Relaxed structures from a DFT study of SiH4 adsorbed on bare β-Ga2O3(010)

They can include metastable forms and reference structures, such as a clean host or a free molecule. Learned potentials proposed many of the starting structures, and made any amorphous part.

A slab (Ga48H4O72Si), relaxed in r2SCAN+rVV10 with the first 40 atoms held:
125
Lattice="11.595 0 0 -2.9132 11.8541 0 0 0 25" pbc="T T F"
O 1.456 0.069 5.014
O 7.253 0.069 5.014
O 1.499 3.641 5.036
O 7.296 3.641 5.036
O 4.134 3.983 5
O 9.931 3.983 5
O -1.263 7.878 5.001
O 4.535 7.878 5.001
O 1.372 8.219 5.035
O 7.17 8.219 5.035
O 1.415 11.791 5.014
O 7.213 11.791 5.014
Ga 1.415 1.8 5.404
Ga 7.213 1.8 5.404
Ga -0.049 4.481 5.366
Ga 5.748 4.481 5.366
Ga 2.92 7.38 5.366
Ga 8.718 7.38 5.366
Ga 1.456 10.06 5.404
Ga 7.253 10.06 5.404
Ga 4.34 0.983 6.488
Ga 10.137 0.983 6.488
Ga 3.006 4.064 6.47
Ga 8.803 4.064 6.47
Ga -0.135 7.796 6.471
Ga 5.663 7.796 6.471
Ga -1.469 10.877 6.488
Ga 4.329 10.877 6.488
O 0.099 5.854 6.574
O 5.896 5.854 6.574
O 2.772 6.006 6.574
O 8.57 6.006 6.574
O 0.068 2.008 6.723
O 5.866 2.008 6.723
O 2.818 2.07 6.684
O 8.616 2.07 6.684
O 0.053 9.79 6.684
O 5.85 9.79 6.684
O 2.803 9.852 6.723
O 8.6 9.852 6.723
O 4.292 0.011 8.096
O 7.291 0.002 8.088
O 10.088 0.004 8.088
O 1.562 3.878 8.126
O 7.357 3.879 8.129
O 4.186 4.074 8.056
O 9.982 4.07 8.059
O -1.315 7.786 8.057
O 4.484 7.79 8.06
O 1.309 7.982 8.126
O 7.109 7.981 8.128
O -1.421 11.849 8.097
Ga 1.327 1.903 8.245
Ga 7.122 1.908 8.245
Ga 0.007 4.917 8.194
Ga 5.805 4.923 8.195
Ga 2.864 6.942 8.194
Ga 8.661 6.936 8.195
Ga 1.544 9.957 8.245
Ga 7.343 9.952 8.245
Ga 3.003 4.031 9.546
Ga -0.132 7.83 9.546
Ga 4.318 1.02 9.614
Ga 10.118 1.01 9.6
Ga 8.802 4.02 9.552
Ga 5.664 7.84 9.553
Ga -1.447 10.84 9.615
Ga 4.347 10.849 9.599
O 0.137 1.871 9.735
O 5.941 1.862 9.738
O 2.764 2.061 9.671
O 8.566 2.054 9.671
O 0.041 5.923 9.707
O 2.83 5.937 9.708
O 5.836 5.935 9.707
O 8.629 5.925 9.707
O 0.106 9.8 9.671
O 5.899 9.806 9.67
O 2.733 9.99 9.736
O 8.525 9.998 9.737
O 1.505 3.863 11.125
O 4.26 3.942 11.056
O 7.303 3.86 11.116
O 10.061 3.922 11.084
O -1.389 7.916 11.054
O 4.404 7.94 11.084
O 1.364 7.998 11.123
O 7.162 7.999 11.115
O 4.226 0.062 11.216
O 10.028 0.08 11.223
O -1.356 11.8 11.216
O 4.439 11.78 11.222
Ga 1.321 1.881 11.318
Ga 7.097 1.869 11.332
Ga -0.011 4.959 11.316
Ga 5.786 4.953 11.305
Ga 2.881 6.905 11.315
Ga 8.68 6.907 11.305
Ga 1.547 9.982 11.32
Ga 7.37 9.99 11.332
Ga 10.171 1.467 12.415
Ga 2.932 4.125 12.384
Ga 8.705 4.136 12.391
Ga -0.063 7.739 12.383
Ga 5.76 7.725 12.392
Ga 4.295 10.392 12.413
Ga 4.369 1.356 12.508
Ga -1.499 10.513 12.514
O 0.201 1.919 12.807
O 5.974 1.949 12.798
O 2.843 2.293 12.767
O 8.625 2.299 12.773
O 2.875 5.854 12.787
O 8.667 5.865 12.784
O -0.005 6.01 12.787
O 5.798 5.995 12.784
O 0.027 9.571 12.765
O 5.841 9.561 12.773
O 2.671 9.939 12.806
O 8.493 9.908 12.796
H 4.093 0.093 14.039
H -1.245 11.752 14.058
Si -0.025 11.846 14.934
H 2.752 1.221 15.734
H 0.112 10.615 15.731

A slab (Ga48H4O72Si), relaxed in r2SCAN+rVV10 with the first 40 atoms held:
125
Lattice="11.595 0 0 -2.9132 11.8541 0 0 0 25" pbc="T T F"
O 1.456 0.069 5.014
O 7.253 0.069 5.014
O 1.499 3.641 5.036
O 7.296 3.641 5.036
O 4.134 3.983 5
O 9.931 3.983 5
O -1.263 7.878 5.001
O 4.535 7.878 5.001
O 1.372 8.219 5.035
O 7.17 8.219 5.035
O 1.415 11.791 5.014
O 7.213 11.791 5.014
Ga 1.415 1.8 5.404
Ga 7.213 1.8 5.404
Ga -0.049 4.481 5.366
Ga 5.748 4.481 5.366
Ga 2.92 7.38 5.366
Ga 8.718 7.38 5.366
Ga 1.456 10.06 5.404
Ga 7.253 10.06 5.404
Ga 4.34 0.983 6.488
Ga 10.137 0.983 6.488
Ga 3.006 4.064 6.47
Ga 8.803 4.064 6.47
Ga -0.135 7.796 6.471
Ga 5.663 7.796 6.471
Ga -1.469 10.877 6.488
Ga 4.329 10.877 6.488
O 0.099 5.854 6.574
O 5.896 5.854 6.574
O 2.772 6.006 6.574
O 8.57 6.006 6.574
O 0.068 2.008 6.723
O 5.866 2.008 6.723
O 2.818 2.07 6.684
O 8.616 2.07 6.684
O 0.053 9.79 6.684
O 5.85 9.79 6.684
O 2.803 9.852 6.723
O 8.6 9.852 6.723
O 4.206 4.065 8.045
O 9.989 4.069 8.046
O 4.282 0.006 8.087
O 10.099 0.027 8.119
O 1.566 3.873 8.139
O 7.362 3.877 8.114
O -1.309 7.791 8.05
O 4.476 7.777 8.06
O 1.32 7.984 8.131
O 7.099 7.98 8.116
O 4.375 11.849 8.093
O -1.422 11.851 8.103
Ga 1.312 1.899 8.233
Ga 7.129 1.901 8.246
Ga 0.007 4.918 8.192
Ga 5.823 4.928 8.192
Ga 2.861 6.928 8.202
Ga 8.66 6.956 8.185
Ga 1.551 9.954 8.249
Ga 7.334 9.969 8.247
Ga 3.039 4.016 9.519
Ga 8.801 4.029 9.532
Ga -0.13 7.845 9.542
Ga 5.665 7.834 9.546
Ga 4.324 1.007 9.597
Ga -1.451 10.828 9.617
Ga 4.362 10.847 9.613
Ga 10.098 1.01 9.678
O 0.122 1.88 9.739
O 5.94 1.854 9.741
O 2.76 2.066 9.674
O 8.557 2.055 9.659
O 0.079 5.943 9.688
O 2.834 5.907 9.72
O 5.811 5.92 9.713
O 8.617 5.935 9.682
O 0.108 9.807 9.669
O 5.898 9.788 9.653
O 2.73 10.018 9.745
O 8.544 9.954 9.72
O 10.071 3.985 11.014
O -1.376 7.889 11.05
O 4.238 3.894 11.084
O 7.304 3.872 11.083
O 4.415 7.927 11.076
O 1.381 8.007 11.121
O 7.183 7.98 11.118
O 10.085 0.013 11.236
O 4.21 0.084 11.221
Ga 1.289 1.869 11.241
O 1.414 3.817 11.213
O -1.376 11.825 11.209
O 4.474 11.779 11.239
Ga 7.153 1.881 11.33
Ga 5.784 4.929 11.311
Ga -0.037 5.016 11.302
Ga 2.888 6.911 11.316
Ga 8.694 6.875 11.302
Ga 7.434 9.947 11.336
Ga 1.578 9.993 11.345
Ga 8.75 4.093 12.346
Ga 4.374 1.475 12.394
Ga 2.881 4.133 12.375
Ga 5.771 7.703 12.386
Ga -0.053 7.766 12.381
Ga 4.346 10.397 12.449
O 8.664 2.276 12.625
Ga -1.435 10.578 12.574
O 2.774 2.261 12.749
O 0.07 9.597 12.733
Ga 9.873 0.906 12.85
O 5.974 1.99 12.781
O 8.679 5.82 12.771
O 2.868 5.853 12.785
O 0.013 6.035 12.794
O 5.782 5.975 12.782
O 5.877 9.525 12.774
O 2.716 9.939 12.807
O 8.567 9.909 12.798
O 0.104 1.671 12.946
H 1.83 0.034 13.96
H 9.512 0.046 14.066
Si 0.904 1.223 14.317
H 1.688 2.25 15.021
H -0.058 0.606 15.251
